Relaxed structures: P63/mmc Zr(10-10) on P-62m Pd2Si(10-10)

4 cells of Zr(10-10) on 3 of Pd2Si(10-10), with [1-210] along [1-210]; the film is strained by +1.9% and −0.1% in the plane and −0.4% along its normal. The learned potential PET-MAD placed the film on the substrate, for up to three pairs of terminations. DFT then relaxed up to 6 Å on each side of the interface, with the rest of the substrate held and the rest of the film rigid, and the same atoms of each slab alone.

The interface (Pd54Si27Zr40), relaxed in r2SCAN+rVV10:
121
Lattice="0 6.4656 0 -10.4752 0 0 0 0 43.2" pbc="T T F"
Pd -8.729 1.715 7.296
Pd -5.238 1.715 7.296
Pd -1.746 1.715 7.296
Si -10.474 3.35 7.358
Si -6.982 3.35 7.358
Si -3.49 3.35 7.358
Pd -10.473 5.903 7.621
Pd -6.982 5.903 7.621
Pd -3.49 5.903 7.621
Pd -8.729 4.128 8.797
Pd -5.237 4.128 8.797
Pd -1.746 4.128 8.797
Si -8.727 0.089 9.132
Si -5.236 0.089 9.132
Si -1.744 0.089 9.132
Pd -6.984 2.016 9.545
Pd -3.492 2.016 9.545
Pd 0 2.016 9.545
Pd -6.983 5.158 10.726
Pd -3.491 5.158 10.726
Pd 0 5.158 10.726
Si -8.726 3.237 11.046
Si -5.234 3.237 11.046
Si -1.742 3.237 11.046
Pd -8.73 0.843 11.402
Pd -5.238 0.843 11.402
Pd -1.746 0.843 11.402
Si -6.984 0 12.892
Si -3.492 0 12.892
Si 0 0 12.892
Pd -6.984 2.544 12.892
Pd -3.492 2.544 12.892
Pd 0 2.544 12.892
Pd -8.729 4.753 12.892
Pd -5.238 4.753 12.892
Pd -1.746 4.753 12.892
Pd -8.729 0.856 14.375
Pd -5.238 0.856 14.375
Pd -1.746 0.856 14.375
Si -8.729 3.233 14.758
Si -5.238 3.233 14.758
Si -1.746 3.233 14.758
Pd -6.984 5.194 15.095
Pd -3.492 5.194 15.095
Pd 0 5.194 15.095
Pd -6.984 1.961 16.288
Pd -3.492 1.961 16.288
Pd 0 1.961 16.288
Si -8.729 0 16.625
Si -5.238 0 16.625
Si -1.746 0 16.625
Pd -8.729 4.089 17.008
Pd -5.238 4.089 17.008
Pd -1.746 4.089 17.008
Pd -5.255 1.524 18.421
Pd -1.709 1.531 18.421
Pd -8.774 1.499 18.538
Si -10.466 3.225 18.534
Si -7.021 3.217 18.514
Si -3.473 3.23 18.453
Pd -3.466 5.748 18.456
Pd -7 5.754 18.495
Pd -10.464 5.716 18.561
Pd -5.203 3.996 19.977
Pd -8.774 3.974 20.11
Pd -1.738 4.044 20.073
Si -5.081 6.388 20.229
Si -1.748 6.387 20.211
Pd -3.479 1.835 20.508
Si -8.913 6.431 20.468
Pd -6.915 1.726 20.64
Pd -0.172 1.739 20.755
Pd -6.911 5.491 21.525
Si -5.222 2.895 22.166
Si -1.955 2.855 22.173
Si -7.821 3.256 22.355
Pd -3.595 4.613 22.352
Pd -2.133 0.42 22.458
Pd -4.827 0.544 22.558
Pd -8.756 1.089 22.711
Pd -9.427 4.96 22.718
Zr -0.569 1.616 24.15
Zr -6.176 4.737 24.067
Zr -1.144 4.748 24.054
Zr -6.513 1.601 24.253
Zr -3.597 2.738 24.648
Zr -3.594 6.18 24.93
Zr -8.829 3.26 25.132
Zr -8.86 6.251 25.196
Zr -1.014 3.209 26.846
Zr -6.175 3.226 26.877
Zr -6.216 6.369 26.912
Zr -0.974 6.394 26.888
Zr -3.61 1.489 27.715
Zr -8.855 1.552 27.733
Zr -3.592 4.725 27.701
Zr -8.858 4.774 27.88
Zr -6.225 1.532 29.624
Zr -0.988 1.532 29.624
Zr -6.225 4.764 29.624
Zr -0.988 4.764 29.624
Zr -8.844 3.148 30.554
Zr -3.607 3.148 30.554
Zr -8.844 6.381 30.554
Zr -3.607 6.381 30.554
Zr -6.228 3.147 32.429
Zr -0.991 3.147 32.429
Zr -6.228 6.379 32.429
Zr -0.991 6.379 32.429
Zr -8.852 1.529 33.279
Zr -3.614 1.529 33.279
Zr -8.852 4.762 33.279
Zr -3.614 4.762 33.279
Zr -6.232 1.528 35.102
Zr -0.994 1.528 35.102
Zr -6.232 4.761 35.102
Zr -0.994 4.761 35.102
Zr -8.859 3.145 35.898
Zr -3.622 3.145 35.898
Zr -8.859 6.378 35.898
Zr -3.622 6.378 35.898

The strained slab of P63/mmc Zr(10-10) alone (Zr40), relaxed in r2SCAN+rVV10:
40
Lattice="0 6.4656 0 -10.4752 0 0 0 0 25.6" pbc="T T F"
Zr -6.25 1.465 6.925
Zr -1.014 1.524 6.928
Zr -1.011 4.699 6.927
Zr -6.247 4.756 6.926
Zr -8.839 3.112 7.778
Zr -3.622 3.115 7.778
Zr -8.857 6.346 7.777
Zr -3.6 6.348 7.778
Zr -6.217 3.108 9.573
Zr -0.979 3.108 9.589
Zr -6.214 6.341 9.588
Zr -0.977 6.34 9.574
Zr -8.828 1.493 10.501
Zr -3.591 1.493 10.502
Zr -8.828 4.725 10.501
Zr -3.591 4.727 10.502
Zr -6.211 1.492 12.35
Zr -0.974 1.492 12.35
Zr -6.211 4.725 12.35
Zr -0.974 4.725 12.35
Zr -8.83 3.109 13.281
Zr -3.592 3.109 13.281
Zr -8.83 6.341 13.281
Zr -3.592 6.341 13.281
Zr -6.214 3.107 15.156
Zr -0.977 3.107 15.156
Zr -6.214 6.34 15.156
Zr -0.977 6.34 15.156
Zr -8.838 1.49 16.005
Zr -3.6 1.49 16.005
Zr -8.838 4.723 16.005
Zr -3.6 4.723 16.005
Zr -6.218 1.488 17.828
Zr -0.98 1.488 17.828
Zr -6.218 4.721 17.828
Zr -0.98 4.721 17.828
Zr -8.845 3.106 18.625
Zr -3.608 3.106 18.625
Zr -8.845 6.339 18.625
Zr -3.608 6.339 18.625

The interface (Pd54Si27Zr40), relaxed in r2SCAN+rVV10:
121
Lattice="0 6.4656 0 -10.4752 0 0 0 0 43.2" pbc="T T F"
Pd -6.987 4.78 7.227
Pd -3.495 4.78 7.227
Pd -0.003 4.78 7.227
Si -8.73 3.169 7.487
Si -5.239 3.169 7.487
Si -1.747 3.169 7.487
Pd -8.732 0.768 7.702
Pd -5.24 0.768 7.702
Pd -1.748 0.768 7.702
Pd -6.985 2.493 9.19
Pd -3.493 2.493 9.19
Pd -0.001 2.493 9.19
Si -6.986 6.455 9.169
Si -3.494 6.455 9.169
Si -0.002 6.455 9.169
Pd -8.732 4.771 9.357
Pd -5.24 4.771 9.357
Pd -1.748 4.771 9.357
Pd -8.731 0.859 10.704
Pd -5.239 0.859 10.704
Pd -1.748 0.859 10.704
Si -8.722 3.208 11.128
Si -5.23 3.208 11.128
Si -1.738 3.208 11.128
Pd -6.984 5.247 11.496
Pd -3.492 5.247 11.496
Pd -0.001 5.247 11.496
Pd -6.984 1.961 12.62
Pd -3.492 1.961 12.62
Pd 0 1.961 12.62
Si -8.729 0 12.957
Si -5.238 0 12.957
Si -1.746 0 12.957
Pd -8.729 4.089 13.34
Pd -5.238 4.089 13.34
Pd -1.746 4.089 13.34
Pd -8.729 1.52 14.823
Pd -5.238 1.52 14.823
Pd -1.746 1.52 14.823
Si -6.984 3.233 14.823
Si -3.492 3.233 14.823
Si 0 3.233 14.823
Pd -6.984 5.777 14.823
Pd -3.492 5.777 14.823
Pd 0 5.777 14.823
Pd -8.729 4.089 16.306
Pd -5.238 4.089 16.306
Pd -1.746 4.089 16.306
Si -8.729 0 16.689
Si -5.238 0 16.689
Si -1.746 0 16.689
Pd -6.984 1.961 17.026
Pd -3.492 1.961 17.026
Pd 0 1.961 17.026
Pd -6.933 5.204 18.215
Pd -0.055 5.191 18.219
Pd -3.486 5.122 18.323
Si -8.758 3.259 18.517
Si -5.197 3.288 18.568
Si -1.763 3.281 18.576
Pd -8.748 0.817 18.902
Pd -5.189 0.84 18.93
Pd -1.785 0.843 18.934
Pd -6.987 2.597 19.998
Pd -0.002 2.578 20.077
Pd -8.735 4.864 20.333
Si -7.028 0.084 20.449
Si -3.498 0.102 20.45
Pd -3.497 2.663 20.363
Si -10.425 0.082 20.523
Pd -5.312 4.837 20.582
Pd -1.663 4.849 20.573
Pd -5.315 1.002 21.902
Pd -1.722 1.038 21.898
Pd -7.252 3.782 22.369
Pd -10.154 3.912 22.388
Si -4.777 3.307 22.506
Si -2.114 3.357 22.499
Pd -3.472 5.434 22.637
Pd -8.341 6.392 22.656
Si -8.812 2.146 23.175
Zr -0.806 5.756 23.872
Zr -6.02 5.578 23.958
Zr -6.255 2.269 24.503
Zr -3.48 0.985 24.564
Zr -0.769 2.361 24.584
Zr -8.69 4.132 25.023
Zr -3.449 4.023 25.094
Zr -8.723 0.725 25.424
Zr -0.944 0.578 26.947
Zr -6.036 0.572 26.953
Zr -6.147 3.991 26.983
Zr -0.789 4.051 26.992
Zr -3.464 2.366 27.735
Zr -3.486 5.526 27.843
Zr -8.708 2.335 27.851
Zr -8.709 5.595 28.013
Zr -6.093 2.314 29.743
Zr -0.855 2.314 29.743
Zr -6.093 5.547 29.743
Zr -0.855 5.547 29.743
Zr -8.711 0.698 30.673
Zr -3.474 0.698 30.673
Zr -8.711 3.93 30.673
Zr -3.474 3.93 30.673
Zr -6.096 0.696 32.548
Zr -0.858 0.696 32.548
Zr -6.096 3.929 32.548
Zr -0.858 3.929 32.548
Zr -8.719 2.312 33.398
Zr -3.482 2.312 33.398
Zr -8.719 5.545 33.398
Zr -3.482 5.545 33.398
Zr -6.099 2.31 35.221
Zr -0.862 2.31 35.221
Zr -6.099 5.543 35.221
Zr -0.862 5.543 35.221
Zr -8.727 0.695 36.017
Zr -3.489 0.695 36.017
Zr -8.727 3.928 36.017
Zr -3.489 3.928 36.017

The interface (Pd54Si27Zr40), relaxed in r2SCAN+rVV10:
121
Lattice="0 6.4656 0 -10.4752 0 0 0 0 43.2" pbc="T T F"
Pd -8.734 4.073 7.216
Pd -5.242 4.073 7.216
Pd -1.75 4.073 7.216
Si -8.729 6.448 7.635
Si -5.237 6.448 7.635
Si -1.745 6.448 7.635
Pd -6.984 1.794 7.884
Pd -3.492 1.794 7.884
Pd -0.001 1.794 7.884
Pd -6.984 5.278 9.05
Pd -3.493 5.278 9.05
Pd -0.001 5.278 9.05
Si -8.723 3.245 9.352
Si -5.232 3.245 9.352
Si -1.74 3.245 9.352
Pd -8.73 0.9 9.869
Pd -5.239 0.9 9.869
Pd -1.747 0.9 9.869
Pd -8.729 4.751 11.238
Pd -5.237 4.751 11.238
Pd -1.746 4.751 11.238
Pd -6.984 2.581 11.321
Pd -3.492 2.581 11.321
Pd 0 2.581 11.321
Si -6.984 6.459 11.297
Si -3.492 6.459 11.297
Si 0 6.459 11.297
Pd -8.729 0.856 12.746
Pd -5.238 0.856 12.746
Pd -1.746 0.856 12.746
Si -8.729 3.233 13.129
Si -5.238 3.233 13.129
Si -1.746 3.233 13.129
Pd -6.984 5.194 13.466
Pd -3.492 5.194 13.466
Pd 0 5.194 13.466
Pd -6.984 1.961 14.659
Pd -3.492 1.961 14.659
Pd 0 1.961 14.659
Si -8.729 0 14.996
Si -5.238 0 14.996
Si -1.746 0 14.996
Pd -8.729 4.089 15.379
Pd -5.238 4.089 15.379
Pd -1.746 4.089 15.379
Pd -8.729 1.52 16.862
Pd -5.238 1.52 16.862
Pd -1.746 1.52 16.862
Si -6.984 3.233 16.862
Si -3.492 3.233 16.862
Si 0 3.233 16.862
Pd -6.984 5.777 16.862
Pd -3.492 5.777 16.862
Pd 0 5.777 16.862
Pd -8.741 4.061 18.323
Pd -5.226 4.061 18.323
Pd -1.746 4.098 18.337
Si -8.785 6.457 18.711
Si -5.183 6.457 18.711
Si -1.746 6.455 18.717
Pd -6.984 1.928 19.073
Pd -3.472 1.931 19.076
Pd -0.02 1.932 19.076
Pd -6.984 5.374 20.023
Pd -10.444 5.097 20.309
Pd -3.523 5.098 20.309
Si -8.628 3.246 20.562
Si -5.338 3.246 20.562
Si -1.747 3.242 20.564
Pd -8.753 0.839 21.011
Pd -5.216 0.839 21.01
Pd -1.746 0.817 20.984
Pd -10.396 2.645 22.158
Pd -3.573 2.643 22.16
Pd -6.984 2.57 22.351
Pd -8.444 4.868 22.433
Pd -5.523 4.868 22.432
Si -3.415 6.349 22.407
Si -0.079 6.346 22.407
Si -6.984 0.259 22.592
Pd -1.748 4.606 22.609
Zr -9.285 1.152 24.314
Zr -4.685 1.151 24.318
Zr -9.899 4.409 24.472
Zr -4.072 4.409 24.471
Zr -1.748 2.748 24.901
Zr -1.748 6.391 24.902
Zr -6.987 2.858 25.132
Zr -6.987 5.823 25.22
Zr -9.6 2.744 27.013
Zr -4.381 2.745 27.014
Zr -9.599 6.02 27.054
Zr -4.381 6.016 27.055
Zr -1.751 4.433 27.664
Zr -6.989 1.143 27.835
Zr -1.752 1.185 27.86
Zr -6.991 4.36 27.948
Zr -9.608 1.158 29.743
Zr -4.37 1.158 29.743
Zr -9.608 4.391 29.743
Zr -4.37 4.391 29.743
Zr -6.989 2.774 30.674
Zr -1.751 2.774 30.674
Zr -6.989 6.007 30.674
Zr -1.751 6.007 30.674
Zr -9.611 2.773 32.549
Zr -4.373 2.773 32.549
Zr -9.611 6.006 32.549
Zr -4.373 6.006 32.549
Zr -6.997 1.156 33.399
Zr -1.759 1.156 33.399
Zr -6.997 4.388 33.399
Zr -1.759 4.388 33.399
Zr -9.615 1.154 35.222
Zr -4.377 1.154 35.222
Zr -9.615 4.387 35.222
Zr -4.377 4.387 35.222
Zr -7.004 2.772 36.018
Zr -1.767 2.772 36.018
Zr -7.004 6.004 36.018
Zr -1.767 6.004 36.018
